Relaxed point defects in Mg3ZnO4 (Pm-3m)

Each is one defect in a periodic cell, named by the atoms that it adds and removes. Nearby atoms may have rearranged, and its site needn't be the most stable one. Unless it was free, the lattice is the bulk crystal's, which may come from another functional.

Mn in place of one Zn atom (Mg36MnO48Zn11, charge +1, atomic moments summing to 3.9 μB), loosely relaxed in HSE06:
96
Lattice="4.2227 8.4454 4.2227 4.2227 4.2227 -8.4454 -4.2227 8.4454 -4.2227" pbc="T T T"
O -0.003 12.667 -10.713
O 2.131 8.432 -8.454
O -0.001 10.569 -8.461
Mg 2.112 10.559 -8.452
O 2.081 12.668 -8.466
Mg 2.111 14.777 -8.45
O 2.126 16.903 -8.451
Mn 4.221 4.222 -8.444
Zn -0.002 8.447 -8.447
Zn -0.001 12.668 -8.414
O 4.221 14.766 -8.445
Zn 4.221 16.859 -8.445
O 4.223 8.431 -6.357
O 2.113 6.329 -6.345
Mg 4.222 6.344 -6.328
Mg -2.077 8.443 -6.332
O 0.01 8.448 -6.346
Mg 2.111 8.445 -6.341
O -2.111 10.549 -6.331
Mg 0.007 10.557 -6.333
O 2.109 10.559 -6.343
Mg 4.213 10.558 -6.339
O 6.333 10.56 -6.331
O -0.002 12.67 -6.321
Mg 2.106 12.671 -6.335
O 4.206 12.67 -6.345
Mg 6.297 12.668 -6.335
O 2.103 14.786 -6.338
Mg 4.211 14.779 -6.337
O 6.332 14.776 -6.331
Mg 2.106 16.895 -6.34
O 4.217 16.906 -6.348
Mg 4.221 18.992 -6.326
O 2.134 4.217 -4.237
Mg -2.076 6.333 -4.222
O 0.014 6.32 -4.221
Mg 2.114 6.329 -4.228
O 4.225 6.319 -4.242
O -2.069 8.444 -4.222
Zn 0.022 8.442 -4.223
O 2.113 8.439 -4.23
Zn 4.218 8.446 -4.228
Mg -2.076 10.555 -4.222
O 0.011 10.562 -4.218
Mg 2.111 10.556 -4.225
O 4.21 10.55 -4.231
Mg 6.297 10.557 -4.226
Zn 0.002 12.666 -4.22
O 2.108 12.673 -4.219
Zn 4.199 12.669 -4.225
O 6.29 12.668 -4.227
O -0.004 14.793 -4.206
Mg 2.107 14.782 -4.221
O 4.207 14.792 -4.228
Mg 6.297 14.779 -4.227
O 2.087 16.895 -4.211
O 0.004 4.206 -2.1
Mg 2.115 4.217 -2.108
O -2.111 6.336 -2.118
Mg 0.01 6.332 -2.112
O 2.118 6.326 -2.111
Mg 4.222 6.333 -2.113
Mg -2.077 8.444 -2.114
O 0.014 8.442 -2.103
Mg 2.114 8.44 -2.113
O 4.223 8.442 -2.127
O -2.112 10.552 -2.117
Mg 0.007 10.554 -2.109
O 2.112 10.553 -2.106
Mg 4.214 10.555 -2.116
O 6.332 10.562 -2.117
O -0.002 12.68 -2.092
Mg 2.11 12.667 -2.108
O 4.211 12.664 -2.103
Mg 6.299 12.669 -2.116
Mg -0.001 14.767 -2.121
O 2.107 14.783 -2.104
Mg 4.222 14.778 -2.113
O 0 1.964 -0.004
O 2.095 4.209 0.003
Zn 0.001 4.252 -0.003
O 0 6.346 -0.004
Mg 2.11 6.335 0.002
Zn -0.001 8.444 -0.001
O 2.14 8.444 0.018
Zn 4.222 8.444 -0.033
O 4.222 10.542 0.013
Mg 2.109 10.553 0.003
Mg 6.333 10.556 -0.001
O 2.091 12.679 0.005
Zn 4.223 12.665 -0.002
O -0.001 14.925 0
Mg 2.111 4.222 2.11
Mg 4.222 10.566 2.1
Mg 2.111 12.667 2.11
O 4.224 8.445 2.268

Mn in place of one Zn atom (Mg36MnO48Zn11, atomic moments summing to 4.8 μB), loosely relaxed in HSE06:
96
Lattice="4.2227 8.4454 4.2227 4.2227 4.2227 -8.4454 -4.2227 8.4454 -4.2227" pbc="T T T"
O -0.001 12.668 -10.524
O 2.108 8.448 -8.447
O -0.001 10.553 -8.443
Mg 2.111 10.556 -8.445
Zn -0.002 12.667 -8.442
O 2.114 12.668 -8.443
Mg 2.11 14.779 -8.445
O 2.105 16.886 -8.447
O 2.111 6.334 -6.337
Mg 4.223 6.342 -6.326
O 0.003 8.444 -6.339
Mg 2.111 8.447 -6.336
O 4.221 8.449 -6.331
O -2.112 10.556 -6.335
Mg -0.001 10.556 -6.335
O 2.109 10.557 -6.335
Mg 4.219 10.556 -6.336
O 0 12.667 -6.338
Mg 2.111 12.667 -6.335
O 4.219 12.667 -6.339
O 2.11 14.778 -6.334
Mg 4.22 14.778 -6.336
Mg 2.11 16.889 -6.337
O 4.222 16.886 -6.333
Mg 4.223 18.993 -6.327
O 2.107 4.221 -4.22
O 0.003 6.331 -4.224
Mg 2.111 6.332 -4.224
O 4.221 6.337 -4.22
O -2.078 8.445 -4.224
Zn 0.004 8.444 -4.225
O 2.108 8.444 -4.224
Zn 4.219 8.444 -4.222
Mg 6.325 10.547 -4.224
Mg -2.104 10.565 -4.224
O 0.004 10.559 -4.224
Mg 2.111 10.556 -4.224
O 4.218 10.552 -4.224
Zn 0.002 12.667 -4.226
O 2.113 12.667 -4.224
Zn 4.216 12.667 -4.223
O 6.298 12.667 -4.225
O 0 14.775 -4.228
Mg 2.11 14.779 -4.224
O 4.218 14.781 -4.224
Mg 6.325 14.787 -4.226
O 2.114 16.89 -4.229
Zn 4.223 16.89 -4.224
O -0.001 4.225 -2.116
Mg 2.111 4.222 -2.112
O -2.111 6.333 -2.112
Mg 0.001 6.333 -2.113
O 2.111 6.333 -2.114
Mg 4.222 6.333 -2.113
Mg -2.104 8.445 -2.104
O 0.002 8.445 -2.109
Mg 2.11 8.443 -2.113
O 4.221 8.444 -2.111
O -2.111 10.556 -2.113
Mg 0.002 10.556 -2.112
O 2.112 10.554 -2.113
Mg 4.221 10.556 -2.114
O 6.333 10.556 -2.113
O -0.001 12.663 -2.117
Mg 2.11 12.665 -2.112
O 4.218 12.667 -2.109
Mg 6.325 12.668 -2.104
Mg -0.002 14.77 -2.122
O 2.11 14.777 -2.112
Mg 4.222 14.778 -2.113
Mg 2.119 16.889 -2.121
O -0.001 2.145 -0.001
Zn 0 4.228 -0.001
O 2.116 4.226 -0.001
O -0.001 6.333 -0.002
Mg 2.111 6.333 -0.003
Zn -0.001 8.445 -0.001
O 2.107 8.444 -0.005
Zn 4.223 8.445 -0.006
O -0.001 10.557 -0.001
Mg 2.11 10.555 -0.003
O 4.222 10.559 -0.005
Mg 6.333 10.556 -0.001
Zn -0.002 12.661 -0.002
O 2.113 12.663 -0.001
Zn 4.221 12.667 -0.001
O -0.001 14.744 -0.002
Mg 2.119 14.77 0
Mg 2.111 4.222 2.11
O 2.109 6.333 2.11
Mg 2.102 8.445 2.101
O 4.222 8.444 2.076
O 2.11 10.556 2.109
Mg 4.221 10.564 2.102
Mg 2.111 12.667 2.11
Mn 4.222 8.445 4.221

Mn in place of one Zn atom (Mg36MnO48Zn11, charge -1, atomic moments summing to 4.1 μB), loosely relaxed in HSE06:
96
Lattice="4.2227 8.4454 4.2227 4.2227 4.2227 -8.4454 -4.2227 8.4454 -4.2227" pbc="T T T"
O -0.001 12.666 -10.53
Mg 2.103 6.342 -8.446
O 2.108 8.447 -8.447
O -0.002 10.554 -8.445
Mg 2.111 10.556 -8.445
Zn -0.001 12.667 -8.44
O 2.109 12.667 -8.445
Mg 2.11 14.777 -8.446
O 2.108 16.887 -8.447
Mg 2.103 4.224 -6.328
O 2.111 6.335 -6.334
Mg 4.222 6.342 -6.327
O 0.001 8.443 -6.337
Mg 2.111 8.449 -6.335
O 4.222 8.447 -6.333
O -2.113 10.556 -6.335
Mg 0.001 10.556 -6.336
O 2.11 10.558 -6.335
Mg 4.22 10.557 -6.335
O -0.001 12.666 -6.335
Mg 2.111 12.669 -6.335
O 4.221 12.668 -6.334
O 2.11 14.78 -6.336
Mg 4.22 14.778 -6.336
Mg 2.11 16.889 -6.336
O 4.222 16.888 -6.333
Mg 4.221 18.993 -6.328
O 2.109 4.221 -4.222
O 0.001 6.331 -4.226
Mg 2.11 6.333 -4.221
O 4.221 6.333 -4.222
O -2.084 8.444 -4.225
Zn 0.006 8.444 -4.224
O 2.112 8.443 -4.225
Zn 4.221 8.445 -4.222
Mg 6.325 10.547 -4.224
Mg -2.103 10.565 -4.224
O 0.001 10.556 -4.226
Mg 2.111 10.555 -4.224
O 4.22 10.556 -4.223
Zn 0 12.667 -4.226
O 2.109 12.667 -4.223
Zn 4.215 12.668 -4.224
O 6.305 12.668 -4.224
O 0.001 14.778 -4.227
Mg 2.111 14.778 -4.227
O 4.22 14.781 -4.223
O 2.112 16.89 -4.226
Zn 4.222 16.89 -4.224
O -0.001 4.224 -2.115
Mg 2.111 4.225 -2.113
O -2.113 6.331 -2.114
Mg 0.001 6.334 -2.113
O 2.111 6.334 -2.112
Mg 4.222 6.333 -2.113
Mg -2.104 8.444 -2.104
O 0.001 8.444 -2.114
Mg 2.111 8.445 -2.114
O 4.223 8.444 -2.114
O -2.113 10.554 -2.114
Mg 0 10.555 -2.114
O 2.11 10.556 -2.113
Mg 4.219 10.555 -2.113
O 6.333 10.558 -2.113
O -0.001 12.664 -2.115
Mg 2.111 12.665 -2.113
O 4.22 12.667 -2.111
Mg -0.002 14.77 -2.122
O 2.109 14.779 -2.114
Mg 4.221 14.778 -2.113
Mg 2.118 16.89 -2.121
O -0.001 2.143 -0.001
Zn -0.001 4.229 -0.001
O 2.112 4.225 -0.002
O -0.001 6.332 -0.002
Mg 2.112 6.334 -0.002
Zn -0.001 8.444 -0.001
O 2.112 8.445 -0.004
Zn 4.222 8.445 -0.008
O -0.001 10.557 -0.002
Mg 2.111 10.555 -0.003
O 4.223 10.558 -0.004
Mg 6.333 10.555 -0.001
Zn -0.001 12.66 -0.002
O 2.113 12.665 -0.001
Zn 4.222 12.667 -0.001
O -0.001 14.746 -0.002
Mg 2.118 14.77 -0.002
Mg 2.111 4.22 2.11
O 2.111 6.332 2.111
Mg 2.102 8.443 2.101
O 4.222 8.446 2.081
O 2.111 10.554 2.111
Mg 4.222 10.565 2.102
Mg 2.111 12.665 2.11
Mn 4.222 8.444 4.221

Mn in place of one Zn atom (Mg36MnO48Zn11, charge +3, atomic moments summing to 2 μB), relaxed in HSE06:
96
Lattice="4.2227 8.4454 4.2227 4.2227 4.2227 -8.4454 -4.2227 8.4454 -4.2227" pbc="T T T"
O -0.006 12.663 -10.745
O 2.102 14.766 -10.564
Mg 2.123 12.665 -10.542
O -0.011 10.569 -8.453
O 2.061 12.663 -8.453
O 2.132 16.898 -8.454
O 4.221 6.147 -8.444
Mg 2.103 6.351 -8.448
O 2.119 8.438 -8.441
Mg 2.111 10.564 -8.444
O 4.219 10.601 -8.443
Zn -0.001 12.667 -8.384
Mg 2.109 14.77 -8.449
Zn 4.218 16.821 -8.449
Mg 2.116 16.887 -6.353
O 4.223 16.898 -6.353
Mg 0 6.334 -6.335
O 2.115 6.325 -6.344
Mg 4.223 6.349 -6.325
Mg -2.099 8.445 -6.343
O -0.014 8.443 -6.315
Mg 2.118 8.447 -6.333
O 4.224 8.438 -6.349
O -2.119 10.55 -6.333
Mg -0.004 10.553 -6.318
O 2.106 10.558 -6.335
Mg 4.222 10.565 -6.334
O -0.013 12.665 -6.305
Mg 2.101 12.667 -6.325
O 4.232 12.674 -6.299
O 2.109 14.777 -6.335
Mg 4.22 14.774 -6.34
Mg 4.222 18.982 -6.33
O 2.13 4.221 -4.234
O -0.006 6.343 -4.226
Mg 2.119 6.339 -4.225
O 4.22 6.296 -4.239
O -2.298 8.442 -4.224
Zn 0.062 8.445 -4.225
O 2.136 8.444 -4.231
Zn 4.229 8.445 -4.232
O -0.018 10.522 -4.217
Mg 6.324 10.538 -4.23
Mg -2.102 10.574 -4.221
Mg 2.109 10.556 -4.224
O 4.238 10.591 -4.231
Zn -0.008 12.667 -4.216
O 2.087 12.668 -4.217
Zn 4.158 12.667 -4.223
O 6.52 12.67 -4.223
O 0.001 14.814 -4.207
Mg 2.099 14.774 -4.224
O 4.228 14.768 -4.224
O 2.095 16.89 -4.213
Zn 4.226 16.889 -4.227
Mg 0.001 2.129 -2.118
O -0.001 4.213 -2.096
Mg 2.105 4.225 -2.092
O -2.12 6.337 -2.12
Mg 0.001 6.338 -2.109
O 2.112 6.334 -2.115
Mg 4.221 6.333 -2.11
O -0.012 8.438 -2.146
Mg 2.119 8.445 -2.121
O 4.234 8.446 -2.145
Mg -0.001 10.546 -2.114
O 2.116 10.554 -2.114
Mg 4.225 10.557 -2.127
O 6.341 10.563 -2.119
O -0.005 12.674 -2.097
Mg 2.101 12.665 -2.115
O 4.235 12.669 -2.138
Mg 6.32 12.667 -2.104
Mg -0.002 14.763 -2.123
O 2.108 14.786 -2.107
Zn 4.221 8.445 -0.063
O 2.086 4.214 0.008
Zn 0.003 4.29 0
Mg 2.112 6.342 0
Zn 0 8.444 -0.002
O 2.156 8.449 0.007
O 0 10.51 -0.003
Mg 2.111 10.547 -0.006
O 4.233 10.544 0.005
Mg 6.332 10.555 -0.003
O 2.102 12.675 -0.007
Zn 4.217 12.669 0.002
Mg 2.12 14.761 -0.003
O 0 14.965 -0.002
Mg 2.11 4.221 2.111
O 2.118 6.345 2.115
Mg 2.1 8.446 2.094
O 2.118 10.552 2.115
Mg 2.111 12.667 2.109
O 4.227 8.449 2.294
Mn 4.223 8.445 4.219
